Crystal record: Rb3Cl2I (P-6m2)

This crystal was modelled from K3Cl2I (P-6m2; itself a randomly generated crystal) by replacing K by Rb.

Method
Structure relaxed by LDA in the program VASP. Also run on that structure: G0W0@PBE (ABINIT) and r2SCAN (Quantum ESPRESSO). Relaxed separately: the machine-learned potential MACE-MPA-0+D3(BJ).

The G0W0@PBE gap is rough, as its k-mesh is coarse. Spin-orbit coupling is left out of the properties listed below, though the crystal holds I. The formation energy's elemental references include the I2 molecule.

Structure
Hexagonal, P-6m2 (No. 187), with a = 4.509 Å, c = 12.334 Å
Cl 2h (1/3, 2/3, 0.3431)
Rb 2i (2/3, 1/3, 0.1894), 1f (2/3, 1/3, 1/2)
I 1a (0, 0, 0)

Stability
At 0 K, LDA finds no imaginary vibration at the zone centre, though MACE-MPA-0+D3(BJ) finds almost no stiffness against one strain.

Properties
Property | Method and value
Band gap (eV) | LDA gives 3.23, G0W0@PBE gives 5.73, r2SCAN gives 4.11
Formation energy (eV/atom) | LDA gives −1.954, MACE-MPA-0+D3(BJ) gives −1.993
Volume per atom (Å³) | LDA gives 36.20, MACE-MPA-0+D3(BJ) gives 38.91
Mean static permittivity | LDA gives 5.1
Bulk modulus (GPa) | LDA gives 19
Harmonic-mean electron mass (m_e) | LDA gives 0.379
Harmonic-mean hole mass (m_e) | LDA gives 1.20
Mean electronic permittivity | LDA gives 2.76

In LDA the gap is direct; the valence edge is mainly I p; the conduction edge is mainly Rb s and Cl s.

Computing times, on virtual CPUs of a shared server
Method | k-points | One run
LDA (VASP) | 7×7×2 | not given
r2SCAN (Quantum ESPRESSO) | 7×7×2 | 7.9 min on 2 CPUs
HSE06@PBE (GPAW) | 4×4×1 | not given
G0W0@PBE (ABINIT) | 3×3×1 | not given
MACE-MPA-0+D3(BJ) | n/a | under 1 s on 1 CPU
One run is the wall time to compute the 6-atom cell from scratch, at fixed geometry with those k-points, plus any analysis of its bands, orbitals and charges, which differs between methods.